Relaxed crystal structures

SrIr2As2 (P3221), relaxed in r2SCAN+rVV10:
{"group": "P3_221", "cell": {"a": 6.958, "c": 7.321}, "sites": [["Sr", "3b", 0.6015, 0, "1/6"], ["Ir", "3b", 0.1267, 0, "1/6"], ["Ir", "3a", 0.5172, 0, "2/3"], ["As", "6c", 0.2237, 0.883, 0.4565]]}

SrIr2As2 (P3221), relaxed in r2SCANh:
{"group": "P3_221", "cell": {"a": 6.959, "c": 7.32}, "sites": [["Sr", "3b", 0.6009, 0, "1/6"], ["Ir", "3b", 0.1271, 0, "1/6"], ["Ir", "3a", 0.5168, 0, "2/3"], ["As", "6c", 0.2221, 0.8822, 0.4572]]}

Sr9As16Te9 (Pmn21), relaxed in r2SCAN+rVV10:
{"group": "Pmn2_1", "cell": {"a": 14.373, "b": 31.156, "c": 4.656}, "sites": [["Sr", "2a", 0, 0.2316, 0.25], ["Sr", "4b", 0.3332, 0.2314, 0.2494], ["Sr", "4b", 0.1667, 0.3404, 0.7496], ["Sr", "2a", 0, 0.6597, 0.2494], ["Sr", "2a", 0, 0.4462, 0.2495], ["Sr", "4b", 0.3333, 0.4461, 0.2496], ["Te", "4b", 0.1666, 0.2344, 0.7507], ["Te", "2a", 0, 0.7656, 0.2472], ["Te", "2a", 0, 0.339, 0.2493], ["Te", "4b", 0.3333, 0.3389, 0.2497], ["Te", "4b", 0.1667, 0.4469, 0.7495], ["Te", "2a", 0, 0.5531, 0.2496], ["As", "2a", 0, 0.1294, -0.0713], ["As", "2a", 0, 0.8723, 0.433], ["As", "4b", 0.2498, 0.1286, -0.0687], ["As", "4b", 0.1251, 0.1279, 0.5677], ["As", "4b", 0.3753, 0.1292, 0.5706], ["As", "2a", 0, 0.0526, 1.0744], ["As", "2a", 0, 0.9499, 0.5645], ["As", "4b", 0.2495, 0.0514, 1.0691], ["As", "4b", 0.1254, 0.0504, 0.4345], ["As", "4b", 0.3753, 0.0523, 0.4275]]}

Sr3As4Te3 (P2/c), relaxed in r2SCAN+rVV10:
{"group": "P2/n", "cell": {"a": 14.343, "b": 37.821, "c": 4.665, "beta": 90}, "sites": [["Sr", "2e", 0.25, 0.1907, 0.25], ["Sr", "4g", 0.5834, 0.1908, 0.2497], ["Sr", "2e", 0.75, 0.2804, 0.75], ["Sr", "4g", 0.0833, 0.2804, 0.7501], ["Sr", "2e", 0.25, 0.3676, 0.25], ["Sr", "4g", 0.5833, 0.3677, 0.25], ["Sr", "2e", 0.75, 0.4561, 0.75], ["Sr", "4g", 0.0833, 0.4561, 0.75], ["Te", "2e", 0.75, 0.1932, 0.75], ["Te", "4g", 0.0833, 0.1931, 0.752], ["Te", "2e", 0.25, 0.2792, 0.25], ["Te", "4g", 0.5833, 0.2793, 0.2502], ["Te", "2e", 0.75, 0.3681, 0.75], ["Te", "4g", 0.0833, 0.3681, 0.7499], ["Te", "2e", 0.25, 0.4558, 0.25], ["Te", "4g", 0.5833, 0.4559, 0.25], ["As", "4g", 0.1872, 0.1062, 0.9302], ["As", "4g", 0.4375, 0.1052, 0.9324], ["As", "4g", 0.6876, 0.1057, 0.9316], ["As", "4g", 0.9377, 0.1066, 0.9288], ["As", "4g", 0.1871, 0.0428, 0.0711], ["As", "4g", 0.4373, 0.0413, 0.0649], ["As", "4g", 0.688, 0.0419, 0.0673], ["As", "4g", 0.9377, 0.0433, 0.074]]}

SrAs2Te (Cmcm), relaxed in r2SCAN+rVV10:
{"group": "Cmcm", "cell": {"a": 55.81, "b": 4.68, "c": 18.454}, "sites": [["Sr", "8e", 0.0596, 0, 0], ["Sr", "8f", 0, 0.4999, 0.125], ["Sr", "8g", 0.0596, 0.0002, 0.25], ["Sr", "16h", 0.1204, 0.5, 0.1249], ["As", "8g", 0.1792, 0.8203, 0.25], ["As", "8g", 0.2223, 0.6807, 0.25], ["As", "16h", 0.1781, 0.1776, 0.1502], ["As", "16h", 0.1788, 0.1792, 0.5499], ["As", "16h", 0.2209, 0.3235, 0.1501], ["As", "16h", 0.2218, 0.3208, 0.5499], ["Te", "4a", 0, 0, 0], ["Te", "4c", 0, 0.9999, 0.25], ["Te", "8e", 0.119, 0, 0], ["Te", "8g", 0.119, 0.0024, 0.25], ["Te", "16h", 0.0602, 0.4999, 0.125]]}

Sr3As4Te4 (Pmn21), relaxed in r2SCAN+rVV10:
{"group": "Pmn2_1", "cell": {"a": 14.601, "b": 31.252, "c": 4.653}, "sites": [["Sr", "2a", 0, 0.235, 0.242], ["Sr", "4b", 0.3359, 0.2323, 0.255], ["Sr", "4b", 0.1674, 0.3408, 0.7491], ["Sr", "2a", 0, 0.6586, 0.25], ["Sr", "2a", 0, 0.4467, 0.249], ["Sr", "4b", 0.3332, 0.4464, 0.2493], ["Te", "4b", 0.168, 0.2345, 0.7451], ["Te", "2a", 0, 0.7631, 0.2496], ["Te", "2a", 0, 0.3404, 0.2483], ["Te", "4b", 0.333, 0.3397, 0.2498], ["Te", "4b", 0.1667, 0.447, 0.7491], ["Te", "2a", 0, 0.5528, 0.2493], ["Te", "2a", 0, 0.1256, 1.0645], ["Te", "4b", 0.1243, 0.0478, 0.5493], ["As", "2a", 0, 0.8666, 0.5619], ["As", "4b", 0.2533, 0.1313, 1.0682], ["As", "4b", 0.1336, 0.131, 0.6898], ["As", "4b", 0.376, 0.1316, 0.7001], ["As", "2a", 0, 0.9434, 0.6979], ["As", "4b", 0.259, 0.0534, 0.1846], ["As", "4b", 0.3781, 0.0548, 0.5579]]}

Sr24As28Te27 (Pm), relaxed in r2SCAN+rVV10:
{"group": "Pm", "cell": {"a": 4.665, "b": 14.438, "c": 37.847, "beta": 90.42}, "sites": [["Sr", "1a", 0.267, 0, 0.194], ["Sr", "2c", 0.2776, 0.3357, 0.1923], ["Sr", "2c", 0.7775, 0.1673, 0.2824], ["Sr", "1b", 0.7783, 0.5, 0.2827], ["Sr", "1a", 0.2826, 0, 0.3698], ["Sr", "2c", 0.2829, 0.3333, 0.3696], ["Sr", "2c", 0.788, 0.1667, 0.4579], ["Sr", "1b", 0.788, 0.5, 0.4579], ["Sr", "1a", 0.2932, 0, 0.5457], ["Sr", "2c", 0.2932, 0.3333, 0.5456], ["Sr", "2c", 0.7985, 0.1667, 0.634], ["Sr", "1b", 0.7984, 0.5, 0.6338], ["Sr", "1a", 0.3036, 0, 0.7211], ["Sr", "2c", 0.3038, 0.3331, 0.7211], ["Sr", "2c", 0.8097, 0.1665, 0.8109], ["Sr", "1b", 0.8096, 0.5, 0.8097], ["Te", "2c", 0.7707, 0.1681, 0.1947], ["Te", "1b", 0.7732, 0.5, 0.1962], ["Te", "1a", 0.2768, 0, 0.2815], ["Te", "2c", 0.278, 0.3331, 0.2811], ["Te", "2c", 0.7827, 0.1666, 0.3699], ["Te", "1b", 0.7829, 0.5, 0.3701], ["Te", "1a", 0.288, 0, 0.4576], ["Te", "2c", 0.288, 0.3333, 0.4576], ["Te", "2c", 0.7932, 0.1666, 0.5458], ["Te", "1b", 0.7932, 0.5, 0.5457], ["Te", "1a", 0.2985, 0, 0.6334], ["Te", "2c", 0.2984, 0.3333, 0.6333], ["Te", "2c", 0.8039, 0.1667, 0.7222], ["Te", "1b", 0.8034, 0.5, 0.7218], ["Te", "1a", 0.3047, 0, 0.8079], ["Te", "2c", 0.3087, 0.3334, 0.8083], ["Te", "1a", 0.0439, 0, 0.1034], ["Te", "2c", 0.5238, 0.123, 0.0417], ["As", "1b", 0.0427, 0.5, 0.1098], ["As", "2c", 0.0472, 0.2538, 0.1089], ["As", "2c", 0.6701, 0.1336, 0.1102], ["As", "2c", 0.6795, 0.3764, 0.1096], ["As", "1b", 0.172, 0.5, 0.0462], ["As", "2c", 0.1577, 0.2583, 0.0447], ["As", "2c", 0.5316, 0.3774, 0.0462], ["As", "1b", 0.5398, 0.5, 0.8951], ["As", "1a", 0.5414, 0, 0.8947], ["As", "2c", 0.5418, 0.2508, 0.8948], ["As", "2c", 0.1795, 0.3754, 0.8967], ["As", "2c", 0.1814, 0.1254, 0.895], ["As", "1b", 0.6916, 0.5, 0.9584], ["As", "1a", 0.6808, 0, 0.9584], ["As", "2c", 0.6845, 0.2504, 0.9584], ["As", "2c", 0.0497, 0.3743, 0.9606], ["As", "2c", 0.0427, 0.1246, 0.9584]]}

Sr3As8Te3 (Pmn21), relaxed in r2SCAN+rVV10:
{"group": "Pmn2_1", "cell": {"a": 14.415, "b": 24.48, "c": 4.642}, "sites": [["Sr", "2a", 0, 0.2943, 0.2508], ["Sr", "4b", 0.3332, 0.2942, 0.2498], ["Sr", "4b", 0.1667, 0.4333, 0.7503], ["Sr", "2a", 0, 0.5669, 0.25], ["Te", "4b", 0.1666, 0.2983, 0.7514], ["Te", "2a", 0, 0.7018, 0.2476], ["Te", "2a", 0, 0.4308, 0.25], ["Te", "4b", 0.3333, 0.4307, 0.2503], ["As", "2a", 0, 0.1647, 0.9284], ["As", "2a", 0, 0.8376, 0.433], ["As", "4b", 0.2497, 0.1637, 0.9311], ["As", "4b", 0.1251, 0.1629, 0.5668], ["As", "4b", 0.3753, 0.1644, 0.5699], ["As", "2a", 0, 0.067, 0.0737], ["As", "2a", 0, 0.9364, 0.5637], ["As", "4b", 0.2495, 0.0654, 0.0684], ["As", "4b", 0.1253, 0.0642, 0.4344], ["As", "4b", 0.3753, 0.0665, 0.4273]]}

Sr3As8Te3 (C2/m), relaxed in r2SCAN+rVV10:
{"group": "C2/m", "cell": {"a": 6.512, "b": 19.312, "c": 31.615, "beta": 91.57}, "sites": [["Sr", "2a", 0, 0, 0], ["Sr", "4g", 0, 0.3333, 0], ["Sr", "4i", 0.516, 0, 0.1059], ["Sr", "8j", 0.5131, 0.3333, 0.1063], ["Sr", "4i", 0.0352, 0, 0.2114], ["Sr", "8j", 0.0258, 0.3335, 0.2124], ["Te", "2b", 0, 0.5, 0], ["Te", "4g", 0, 0.1667, 0], ["Te", "4i", 0.0161, 0, 0.1061], ["Te", "8j", 0.013, 0.3333, 0.1064], ["Te", "4i", 0.5362, 0, 0.2111], ["Te", "8j", 0.5251, 0.3332, 0.2123], ["As", "4i", 0.2878, 0, 0.3133], ["As", "8j", 0.302, 0.1998, 0.3135], ["As", "8j", 0.2926, 0.4008, 0.3129], ["As", "4i", 0.6298, 0, 0.3534], ["As", "8j", 0.6421, 0.2, 0.3541], ["As", "8j", 0.6335, 0.3993, 0.3535], ["As", "4i", 0.9838, 0, 0.4243], ["As", "8j", 0.9863, 0.2004, 0.4248], ["As", "8j", 0.9847, 0.3995, 0.4245], ["As", "4i", 0.325, 0, 0.4638], ["As", "8j", 0.3269, 0.2, 0.4648], ["As", "8j", 0.3256, 0.4, 0.4642]]}

Sr3As8Te3 (P21/m), relaxed in r2SCAN+rVV10:
{"group": "P2_1/m", "cell": {"a": 4.647, "b": 14.403, "c": 24.612, "beta": 93.3}, "sites": [["Sr", "2e", 0.1865, 0.25, 0.2949], ["Sr", "4f", 0.186, 0.5829, 0.2949], ["Sr", "4f", 0.7295, 0.4166, 0.4335], ["Sr", "2e", 0.7295, 0.75, 0.4333], ["Te", "4f", 0.6886, 0.4166, 0.2992], ["Te", "2e", 0.6857, 0.75, 0.2987], ["Te", "2e", 0.2283, 0.25, 0.4311], ["Te", "4f", 0.2289, 0.5834, 0.4309], ["As", "2e", 0.824, 0.25, 0.1664], ["As", "2e", 0.8263, 0.75, 0.1639], ["As", "4f", 0.8256, 0.4997, 0.1652], ["As", "4f", 0.4618, 0.375, 0.1641], ["As", "4f", 0.465, 0.6252, 0.1658], ["As", "2e", 0.9416, 0.25, 0.0688], ["As", "2e", 0.9322, 0.75, 0.0653], ["As", "4f", 0.9365, 0.4995, 0.0672], ["As", "4f", 0.302, 0.3753, 0.0657], ["As", "4f", 0.2967, 0.6252, 0.0682]]}
